Relaxed point defects in SbYSe3 (Pnma)

Each is one defect in a periodic cell, named by the atoms that it adds and removes. Nearby atoms may have rearranged, and its site needn't be the most stable one. Unless it was free, the lattice is the bulk crystal's, which may come from another functional.

Y in place of one Se atom (Sb12Se35Y13, charge -4, atomic moments summing to 0.6 μB), loosely relaxed in r2SCAN+rVV10:
60
Lattice="0 0 11.4306 11.5694 0 0 0 11.7751 0" pbc="T T T"
Se 7.404 2.849 0.447
Se 7.384 10.691 0.527
Se 7.374 6.967 0.556
Se 10.975 2.917 1.05
Se 11.062 6.946 1.164
Se 11.096 10.738 1.156
Se 2.275 0.904 1.74
Se 2.192 5.005 1.69
Se 2.667 8.84 1.866
Sb 5.845 1.491 2.118
Sb 6.21 8.784 2.3
Y 3.213 3.011 2.993
Sb 0.542 8.88 3.341
Se 8.309 1.074 3.647
Sb 10.954 1.633 3.553
Se 8.253 4.897 3.63
Se 8.408 8.857 3.677
Sb 10.831 4.57 3.766
Se 5.31 6.935 4.404
Se 5.313 10.833 4.395
Sb 5.57 3.079 4.561
Se 1.649 7 5.112
Se 1.656 10.736 5.075
Se 1.745 2.96 5.247
Y 7.897 6.901 5.727
Y 7.9 10.812 5.737
Y 3.749 8.876 5.846
Y 8.193 2.967 5.893
Y 3.732 0.895 6.005
Y 3.668 5.1 5.995
Se 10.219 0.925 6.241
Se 10.196 8.828 6.173
Se 10.195 4.963 6.347
Se 6.377 1.002 7.239
Se 6.338 4.94 7.206
Se 6.367 8.865 7.2
Sb 11.429 7.034 7.835
Sb 11.408 10.77 7.752
Sb 11.441 2.976 8.027
Se 3.296 3.002 8.059
Se 3.32 6.956 8.091
Se 3.326 10.763 8.057
Se 9.073 10.788 9.043
Se 9.074 2.961 9.118
Se 9.079 6.853 9.087
Sb 5.625 2.963 9.316
Sb 5.692 6.813 9.342
Sb 5.734 10.778 9.259
Se 0.49 0.955 9.83
Se 0.514 8.852 9.825
Se 0.447 4.938 9.887
Se 4.426 0.989 10.806
Se 4.452 8.871 10.888
Y 2.178 2.961 11.033
Se 4.506 4.943 10.972
Y 9.415 0.882 11.233
Y 2.211 6.923 11.161
Y 9.438 8.831 11.223
Y 2.207 10.772 11.177
Y 9.387 4.999 11.359

Sb in place of one Se atom (Sb13Se35Y12, charge -1), relaxed in r2SCAN+rVV10:
60
Lattice="0 0 11.4306 11.5694 0 0 0 11.7751 0" pbc="T T T"
Y 9.417 8.828 0.027
Sb 7.169 2.943 0.439
Se 7.282 6.89 0.647
Se 7.283 10.758 0.649
Se 11.113 2.941 1.407
Se 11.114 6.879 1.396
Se 11.121 10.773 1.393
Se 2.607 0.969 2.044
Se 2.605 4.919 2.044
Se 2.627 8.832 2.043
Sb 6.153 0.997 2.278
Sb 6.16 4.892 2.279
Sb 6.131 8.831 2.395
Sb 0.383 0.99 3.382
Sb 0.382 4.894 3.382
Sb 0.415 8.83 3.396
Se 8.353 0.975 3.682
Se 8.359 4.904 3.683
Se 8.376 8.823 3.692
Se 5.312 2.945 4.332
Se 5.307 6.915 4.414
Se 5.308 10.748 4.414
Se 1.47 2.937 5.045
Se 1.487 6.859 5.088
Se 1.488 10.792 5.088
Y 3.662 0.986 5.723
Y 3.661 4.908 5.72
Y 3.655 8.835 5.746
Y 7.907 2.94 5.761
Y 7.907 6.859 5.771
Y 7.908 10.791 5.769
Se 10.099 0.973 6.32
Se 10.103 4.916 6.321
Se 10.102 8.832 6.327
Se 6.244 0.978 7.153
Se 6.245 4.904 7.151
Se 6.245 8.828 7.191
Se 3.14 2.95 7.774
Se 3.188 6.866 7.822
Se 3.183 10.805 7.825
Sb 11.246 2.947 7.972
Sb 11.192 6.875 8.004
Sb 11.185 10.794 8.006
Sb 5.436 6.872 9.127
Sb 5.433 10.79 9.125
Sb 5.425 2.945 9.186
Se 9.014 2.938 9.304
Se 8.957 6.874 9.336
Se 8.952 10.784 9.339
Se 0.476 0.984 9.983
Se 0.478 4.908 9.977
Se 0.443 8.833 10.001
Se 4.272 0.97 10.808
Se 4.262 4.928 10.807
Se 4.316 8.835 10.824
Y 9.487 0.948 11.42
Y 2.131 2.945 11.386
Y 9.489 4.929 11.407
Y 2.132 6.878 11.367
Y 2.136 10.788 11.366
